Relaxed surfaces of Sc5Se4S (I4/m)

Miller indices refer to the conventional cell with roughly a = 8.4 Å, c = 5.3 Å. A slab's termination, or an adsorbate's site, needn't be the most stable one. Unless it was free, the lattice is the bulk crystal's, which may come from another functional.

A (001) slab (4 S, 20 Sc and 16 Se atoms), relaxed in PBEsol:
40
Lattice="8.4762 0 0 0 8.4762 0 0 0 22.8993" pbc="T T F"
Se 5.909 0.835 7.13
Se 0.835 2.567 7.13
Se 7.642 5.909 7.13
Se 2.567 7.642 7.13
S 4.238 4.238 7.442
Sc 0 0 7.677
Sc 3.4 1.787 7.655
Sc 6.689 3.4 7.655
Sc 1.787 5.076 7.655
Sc 5.076 6.689 7.655
Sc 6.094 0.813 9.873
Sc 0.813 2.382 9.873
Sc 7.664 6.094 9.873
Sc 2.382 7.664 9.873
Sc 4.238 4.238 10.066
S 0 0 10.172
Se 3.433 1.66 10.252
Se 6.816 3.433 10.252
Se 1.66 5.044 10.252
Se 5.044 6.816 10.252
Se 5.898 0.806 12.648
Se 0.806 2.578 12.648
Se 7.671 5.898 12.648
Se 2.578 7.671 12.648
S 4.238 4.238 12.727
Sc 0 0 12.834
Sc 3.425 1.856 13.026
Sc 6.62 3.425 13.026
Sc 1.856 5.051 13.026
Sc 5.051 6.62 13.026
Sc 6.025 0.838 15.245
Sc 0.838 2.451 15.245
Sc 4.238 4.238 15.223
Sc 7.639 6.025 15.245
Sc 2.451 7.639 15.245
S 0 0 15.457
Se 3.403 1.671 15.769
Se 6.806 3.403 15.769
Se 1.671 5.073 15.769
Se 5.073 6.806 15.769

A (310) slab (4 S, 20 Sc and 16 Se atoms), relaxed in PBEsol:
40
Lattice="5.3329 0 0 2.6664 13.4021 0 0 0 23.3696" pbc="T T F"
Se 5.333 0.038 7.331
Se 2.666 2.696 7.322
Se 2.666 8.048 7.433
Se 5.333 10.685 7.367
S 5.333 5.355 7.513
Sc 5.333 2.783 7.856
Sc 2.666 5.376 7.886
Sc 5.333 7.907 7.898
Sc 2.666 10.758 7.878
Sc 5.333 13.396 7.91
Sc 5.333 0.006 10.077
Sc 2.666 2.554 10.061
Sc 5.333 5.378 10.086
Sc 5.333 10.882 10.091
Sc 2.666 8.007 10.209
S 2.666 0.019 10.422
Se 5.333 2.685 10.472
Se 2.666 5.299 10.5
Se 5.333 8.094 10.505
Se 2.666 10.723 10.49
Se 2.666 2.742 12.87
Se 5.333 5.356 12.897
S 2.666 8.022 12.947
Se 5.333 10.72 12.88
Se 2.666 13.349 12.865
Sc 2.666 0.034 13.161
Sc 5.333 2.663 13.284
Sc 2.666 5.488 13.308
Sc 5.333 8.035 13.293
Sc 2.666 10.561 13.278
Sc 5.333 0.135 15.472
Sc 2.666 2.665 15.483
Sc 5.333 5.258 15.514
Sc 2.666 8.047 15.46
Sc 5.333 10.685 15.491
S 5.333 2.686 15.856
Se 5.333 13.395 15.937
Se 2.666 5.345 16.048
Se 5.333 8.004 16.039
Se 2.666 10.758 16.003
